Relaxed structures: amorphous Y68Zr18Ta14 oxide

A learned potential made each cell by melting and quenching, and DFT then relaxed it at 0 K.

A cell of the glass, with its volume free (O64Ta5Y25Zr7), relaxed in r2SCAN+rVV10:
101
Lattice="11.2137 0 0 0 11.2137 0 0 0 11.2137" pbc="T T T"
O 9.419 0.446 0.037
Y 7.524 10.231 0.11
O 2.941 4.724 0.292
O 1.368 9.92 0.327
Zr 10.021 2.477 0.419
Y 5.827 6.772 0.579
O 0.081 4.09 0.746
O 9.35 9.073 0.743
Ta 7.093 3.802 0.792
O 3.213 1.834 0.856
Y 2.686 8.26 1.198
O 0.258 1.553 1.494
O 5.494 2.993 1.523
O 7.049 8.369 1.506
O 4.039 10.176 1.524
Y 10.834 10.635 1.495
O 8.328 2.51 1.811
Y 1.724 3.248 1.841
O 9.758 6.35 1.837
O 6.803 5.227 1.954
O 6.813 11.123 2.045
Ta 8.862 7.955 2.191
O 4.494 7.381 2.316
Y 4.682 1.038 2.364
O 1.756 7.673 3.003
O 10.399 8.681 3.046
Y 5.672 9.24 2.955
Zr 7.923 1.047 3.328
O 9.75 0.12 3.418
O 1.831 5.011 3.488
Y 5.443 4.116 3.668
Y 0.008 6.412 3.659
O 3.628 2.611 3.839
O 6.227 2.011 3.884
O 7.986 8.284 3.905
O 0.966 2.657 4.159
Y 3.403 7.021 4.201
O 4.793 11.014 4.235
O 6.809 5.3 4.675
O 5.358 8.065 4.77
Y 9.591 9.442 4.992
O 7.556 10.839 5.022
Y 10.964 1.156 5.095
Ta 2.157 3.846 5.065
O 9.625 5.683 5.091
O 0.573 10.335 5.125
O 8.765 1.97 5.193
O 3.817 5.065 5.171
O 0.211 7.758 5.45
Zr 4.579 1.603 5.496
Y 7.163 7.145 5.706
Y 8.172 4.07 5.819
O 3.033 8.548 5.847
O 5.634 3.183 6.04
Y 4.959 9.748 6.076
O 1.067 4.746 6.281
Ta 1.321 9.047 6.337
O 3.402 0.037 6.482
O 2.958 2.642 6.466
Ta 7.924 0.717 6.614
O 9.007 8.043 6.662
O 9.655 11.123 6.684
O 5.928 0.503 6.915
O 0.504 1.652 7.135
Y 10.549 6.37 7.081
Y 4.731 4.85 7.245
O 6.94 5.373 7.408
O 6.305 8.586 7.402
O 9.705 4.307 7.464
O 7.717 2.346 7.647
O 1.039 10.36 7.755
Zr 2.307 0.922 7.859
O 0.978 7.822 7.883
Y 0.342 3.531 8.214
O 3.891 6.662 8.248
O 7.899 11.069 8.57
Y 8.353 8.443 8.678
Y 10.339 0.402 8.884
O 3.429 4.163 8.892
Zr 6.111 1.028 9.006
Y 8.098 4.332 8.982
O 4.06 1.435 9.105
Y 4.87 8.438 9.119
O 0.761 5.335 9.232
O 9.271 6.451 9.192
O 3.033 9.655 9.287
O 10.274 9.479 9.422
O 10.146 2.547 9.598
Zr 1.026 9.046 9.563
O 1.34 0.848 9.652
Zr 2.682 5.89 9.778
O 6.777 8.218 10.207
O 6.661 2.443 10.321
O 5.621 10.799 10.265
O 6.125 4.865 10.616
Y 4.279 3.241 10.68
O 1.231 7.346 10.777
O 3.97 7.301 10.808
Y 10.607 5.917 10.91
Y 3.14 11.206 10.866
O 8.78 4.29 11.123

A cell of the glass, with its volume free (O62Ta5Y25Zr6), relaxed in r2SCAN+rVV10:
98
Lattice="10.9908 0 0 0 10.9908 0 0 0 10.9908" pbc="T T T"
O 9.69 2.157 0.047
O 4.391 9.274 0.114
O 8.59 8.203 0.162
O 5.611 6.898 0.328
Y 1.073 5.944 0.483
O 10.096 4.694 0.896
Y 3.06 0.126 0.984
O 2.106 4.04 1.201
Zr 5.921 4.859 1.295
Ta 9.817 9.436 1.344
Y 0.415 2.71 1.356
Y 6.582 1.502 1.534
Y 8.828 6.487 1.542
Zr 4.172 7.75 1.537
O 7.691 3.47 1.58
O 10.78 7.66 1.6
O 8.34 10.588 1.655
O 2.373 6.969 1.822
O 5.315 3.118 2.444
O 0.195 10.234 2.437
O 3.159 9.526 2.454
O 2.182 1.659 2.613
O 4.707 5.869 2.63
O 5.75 8.314 2.812
O 7.216 5.762 2.912
Y 3.304 3.552 3.104
Y 1.384 8.361 3.091
O 5.407 0.075 3.154
O 8.859 8.338 3.167
O 7.695 1.511 3.528
O 10.563 2.786 3.52
Y 7.389 9.942 3.577
Y 8.263 3.62 3.728
Y 0.713 0.788 4.045
Ta 5.92 6.76 4.174
O 1.778 4.766 4.253
O 3.35 7.864 4.337
Zr 4.189 9.705 4.297
O 9.813 5.211 4.436
Y 5.914 1.53 4.835
O 2.289 10.508 4.958
Ta 0.256 3.948 5.055
Y 9.457 7.267 5.065
O 0.629 7.651 5.051
O 4.042 2.664 5.215
O 4.741 5.687 5.195
O 5.838 8.545 5.213
O 7.394 6.408 5.356
O 10.433 10.72 5.499
O 6.981 3.39 5.613
O 7.456 10.754 5.595
O 1.163 2.325 5.702
Y 2.66 6.343 5.658
O 4.73 10.941 5.93
O 9.668 3.188 6.236
Y 1.009 9.368 6.426
Y 8.995 1.021 6.464
Y 3.018 1.248 6.69
Y 5.025 4.078 6.684
O 0.665 4.976 6.697
Y 8.22 4.947 7.03
Y 6.249 9.726 7.159
O 9.307 7.048 7.32
O 2.434 7.887 7.364
O 3.432 5.252 7.675
O 2.277 10.459 7.901
O 6.397 5.081 8.017
O 7.147 0.939 8.065
Y 0.1 3.196 8.122
O 4.548 2.427 8.238
O 10.85 9.449 8.265
O 10.168 1.132 8.374
Y 1.455 6.218 8.446
O 1.832 1.932 8.459
O 5.268 8.151 8.658
O 4.804 10.674 8.719
O 7.892 9.397 8.782
O 9.199 4.134 8.941
Zr 9.572 8.171 9.002
Zr 3.34 8.963 9.12
Zr 0.929 0.178 9.315
Ta 5.65 1.259 9.324
Y 4.905 6.03 9.289
O 1.218 4.41 9.645
O 10.889 6.925 9.828
Y 8.626 0.542 9.87
O 2.889 7.062 9.967
Y 2.958 3.113 10.131
O 7.151 2.507 10.223
O 2.032 9.869 10.417
Y 6.47 8.861 10.473
O 6.636 0.07 10.708
Ta 8.615 3.765 10.72
O 10.291 10.239 10.682
O 4.686 4.398 10.758
O 1.517 1.418 10.93
O 4.494 1.528 10.937
O 7.616 5.408 10.989

A cell of the glass, with its volume free (O64Ta5Y25Zr7), relaxed in r2SCAN+rVV10:
101
Lattice="11.1897 0 0 0 11.1897 0 0 0 11.1897" pbc="T T T"
O 2.486 3.137 0.097
O 9.21 4.777 0.143
O 11.099 9.508 0.15
Zr 5.808 7.491 0.211
O 8.844 11.186 0.381
O 4.362 6.025 0.486
O 10.01 7.232 0.541
O 1.206 5.751 0.602
Y 11.143 0.377 0.957
O 6.875 5.67 1.041
Ta 9.925 3.289 1.16
O 5.281 9.124 1.217
Zr 3.638 1.96 1.297
Y 0.937 7.828 1.275
O 5.378 2.978 1.554
O 7.759 8.093 1.608
O 2.579 9.263 1.622
Zr 8.701 6.248 1.767
O 0.259 2.593 2.028
O 2.155 0.667 2.119
O 8.51 2.686 2.154
O 10.29 4.824 2.359
Y 4.914 5.012 2.399
O 4.834 0.428 2.478
Y 1.475 4.892 2.737
Y 6.64 1.655 2.837
Y 6.49 9.174 3.003
O 10.726 0.058 3.06
O 3.121 3.151 3.087
O 0.496 6.998 3.207
Zr 3.257 10.416 3.211
O 3.215 6.027 3.375
O 7.87 10.907 3.547
O 5.833 6.993 3.713
Y 1.139 1.702 3.849
O 8.401 5.931 3.772
O 5.942 4.051 4.2
Y 9.766 4.191 4.411
O 4.847 9.543 4.402
Ta 9.527 11.005 4.492
O 0.729 3.834 4.612
O 2.195 9.213 4.61
O 2.957 0.726 4.738
O 9.531 2 4.943
Y 3.832 7.486 4.895
O 6.132 1.331 5.023
Zr 6.762 5.725 4.996
O 9.71 9.162 5.003
Y 4.257 2.57 5.093
Y 0.428 7.962 5.09
O 0.31 0.237 5.434
O 10.564 5.691 6.032
O 8.186 4.406 6.063
O 3.366 4.238 6.174
O 5.187 6.206 6.338
O 1.992 6.898 6.31
Y 5.53 10.736 6.327
O 8.944 0.051 6.381
Y 7.59 2.191 6.513
O 7.741 6.983 6.585
Y 2.175 10.777 6.581
Y 1.33 4.715 6.716
Zr 10.666 1.468 6.862
O 3.914 8.712 7.006
O 5.686 3.256 7.091
O 1.043 2.636 7.194
Ta 9.076 5.837 7.238
Y 8.894 9.157 7.22
O 6.793 9.298 7.203
O 3.967 0.744 7.27
O 0.835 8.96 7.275
Ta 4.581 4.705 7.623
O 6.76 0.75 7.992
O 9.26 2.245 8.004
Ta 2.41 7.921 8.012
Y 5.802 7.672 8.148
O 0.551 0.375 8.16
O 9.929 7.27 8.196
O 3.325 6.194 8.38
O 8.926 4.905 8.828
O 5.91 5.486 8.845
O 3.692 3.574 8.922
O 2.567 9.746 8.883
Y 5.079 1.739 8.976
O 0.939 4.615 9.056
O 9.58 10.07 9.095
Zr 0.532 9.906 9.394
Y 1.303 2.321 9.495
Y 8.455 1.034 9.655
O 1.284 7.661 9.658
O 4.581 8.244 9.915
Y 10.724 5.987 9.995
O 7.264 7.797 9.991
O 6.912 2.499 10.096
Y 7.234 4.542 10.283
Y 2.793 5.196 10.4
O 1.419 0.254 10.523
O 4.26 0.83 10.797
O 10.424 2.218 10.772
Y 3.585 9.979 10.937
Y 8.876 9.082 11.067

A cell of the glass, with its volume free (O63Ta6Y24Zr6), relaxed in r2SCAN+rVV10:
99
Lattice="11.0139 0 0 0 11.0139 0 0 0 11.0139" pbc="T T T"
O 1.613 3.792 0.246
Y 3.035 10.67 0.295
Y 5.954 1.66 0.424
Y 10.495 0.597 0.469
O 7.402 9.196 0.527
O 3.551 1.767 0.56
Y 5.469 8.291 0.566
O 3.868 5.787 0.726
O 1.374 7.536 0.654
O 10.57 5.568 1.01
O 10.122 9.597 1.193
O 8.289 0.941 1.339
O 10.593 2.625 1.401
Y 5.867 4.968 1.628
O 3.509 9.002 1.623
O 1.326 0.173 1.919
Y 1.96 5.693 1.861
O 8.116 4.949 2.087
Y 2.005 2.31 2.16
Y 0.961 8.94 2.162
O 6.358 2.77 2.34
Y 8.22 9.913 2.365
O 5.645 7.006 2.527
Y 8.688 2.731 2.643
O 8.472 7.619 2.669
Ta 9.551 6.014 2.842
O 1.438 4.088 3.124
O 0.265 6.941 3.13
O 4.328 4.167 3.297
O 6.238 9.309 3.564
O 2.976 6.673 3.656
Y 4.073 8.583 3.661
O 9.858 4.458 3.97
O 10.381 1.701 4.132
Zr 6.921 7.242 4.119
O 2.002 9.224 4.14
O 8.317 0.114 4.284
Zr 5.706 2.929 4.313
O 2.106 1.77 4.49
O 6.395 5.102 4.678
O 7.703 2.743 4.759
O 8.81 6.518 4.774
Y 0.805 10.935 4.834
Zr 4.082 5.418 4.881
O 4.95 1.158 4.986
Y 0.619 3.455 4.993
Y 1.264 7.298 5.133
O 5.084 7.214 5.299
O 10.563 8.82 5.299
Y 6.478 10.527 5.435
Ta 9.043 1.36 5.602
O 2.16 5.218 5.687
O 7.562 8.502 5.803
Y 8.337 4.657 5.943
O 4.532 3.566 6.016
Zr 3.169 1.635 6.291
O 10.343 0.333 6.505
O 9.746 2.993 6.503
Ta 9.386 7.817 6.454
O 1.987 0.036 6.667
O 10.81 6.45 6.686
O 7.64 0.897 6.871
O 2.718 7.684 6.907
O 5.133 9.668 6.869
O 1.752 2.904 7.154
O 8.089 6.525 7.415
Y 6.009 7.68 7.364
Y 1.561 5.062 7.76
O 7.583 3.844 7.908
O 9.601 8.935 7.93
O 4.039 1.558 8.185
Y 5.476 3.308 8.213
O 5.591 5.631 8.319
Y 0.344 10.557 8.267
Y 8.682 2.116 8.714
Ta 2.766 8.198 8.666
Y 5.372 10.785 8.727
O 3.413 4.229 8.905
O 6.861 9.07 8.885
O 0.898 8.542 9.091
O 3.254 9.942 9.147
O 6.613 1.586 9.372
O 10.949 5.17 9.368
Y 7.777 5.531 9.437
O 2.339 6.409 9.423
O 4.476 7.653 9.484
O 9.471 0.021 9.571
Y 2.296 2.374 9.599
O 10.882 2.471 9.576
Ta 4.367 5.62 9.918
Zr 8.514 9.218 9.89
O 1.3 0.415 10.097
O 9.188 7.305 10.134
Zr 0.141 6.97 10.256
O 8.736 3.736 10.486
O 5.469 3.921 10.503
O 6.234 6.328 10.805
Ta 10.635 3.848 10.892
O 5.202 10.633 10.965

A cell of the glass, with its volume free (O62Ta5Y25Zr6), relaxed in r2SCAN+rVV10:
98
Lattice="11.1586 0 0 0 11.1586 0 0 0 11.1586" pbc="T T T"
Zr 0.214 2.941 0.105
Ta 6.11 3.7 0.248
Zr 3.37 2.108 0.276
Y 8.618 5.751 0.493
Y 3.291 5.828 0.673
Y 8.624 9.261 0.718
O 6.988 7.616 0.825
O 5.481 1.941 0.861
O 10.448 4.522 0.905
O 8.682 0.516 1.095
O 7.769 3.397 1.142
O 10.833 10.018 1.106
Y 1.827 10.392 1.053
O 2.159 3.526 1.188
O 9.831 7.389 1.225
O 3.885 9.687 1.273
O 5.341 4.869 1.496
O 1.661 7.578 1.52
O 3.129 1.031 1.997
O 10.924 2.086 2.064
Y 7.173 1.607 2.435
O 3.982 6.959 2.512
O 6.473 10.447 2.452
Zr 10.254 0.106 2.557
Y 6.153 6.514 2.695
O 8.36 5.598 2.769
Y 9.769 3.817 2.943
O 9.157 9.459 3.044
Y 4.312 10.624 3.189
O 0.986 11.053 3.183
Y 1.756 2.185 3.28
Ta 2.301 7.605 3.345
Y 9.547 7.333 3.434
O 7.39 7.988 3.829
O 8.48 0.425 3.943
O 8.067 2.975 3.95
O 5.588 1.332 3.953
Ta 7.422 9.917 4.027
O 0.452 7.561 4.114
O 2.772 9.227 4.103
O 3.402 3.404 4.45
O 0.031 4.287 4.574
O 2.564 6.229 4.626
O 3.057 0.796 4.804
O 5.967 5.826 4.839
O 11.043 1.559 4.883
O 5.584 9.608 4.885
Ta 4.473 2.061 5.216
Y 7.52 4.349 5.48
Y 1.246 10.799 5.55
O 8.823 6.341 5.668
Y 4.038 5.354 5.929
Y 0.697 6.169 5.859
Y 6.787 7.623 5.924
O 7.879 9.826 5.968
Y 9.133 0.744 6.054
O 5.512 3.427 6.206
Zr 0.162 3.052 6.322
O 10.561 10.397 6.564
O 1.871 4.193 6.697
O 9.224 2.795 6.784
O 4.741 1.068 6.913
O 4.943 7.35 7.038
Y 4.671 10.036 6.953
O 1.095 1.45 7.198
O 10.536 4.87 7.345
O 2.547 9.971 7.302
O 2.171 6.621 7.42
O 10.546 7.642 7.401
O 7.513 5.042 7.612
Ta 9.253 6.344 7.684
O 7.752 7.649 7.991
Y 9.208 9.452 8.019
O 4.218 4.808 8.163
O 8.588 0.406 8.35
Y 5.012 2.684 8.423
Zr 2.189 4.921 8.607
Y 8.805 3.628 8.793
Y 5.891 6.35 8.835
Y 2.914 8.146 8.827
Y 1.838 0.352 8.89
O 4.772 9.384 8.979
O 3.67 1.354 9.524
O 9.445 5.766 9.529
O 6.874 2.448 9.609
O 1.151 3.504 9.557
O 9.719 8.927 10.011
O 1.834 6.346 10.085
O 1.669 9.455 10.106
Zr 8.079 0.868 10.215
O 9.734 2.243 10.225
O 6.947 5.009 10.263
O 4.449 7.054 10.362
O 4.287 3.798 10.509
O 7.143 10.3 10.526
Y 0.227 7.812 10.896
O 1.485 1.127 11.02
Y 5.392 9.048 11.068
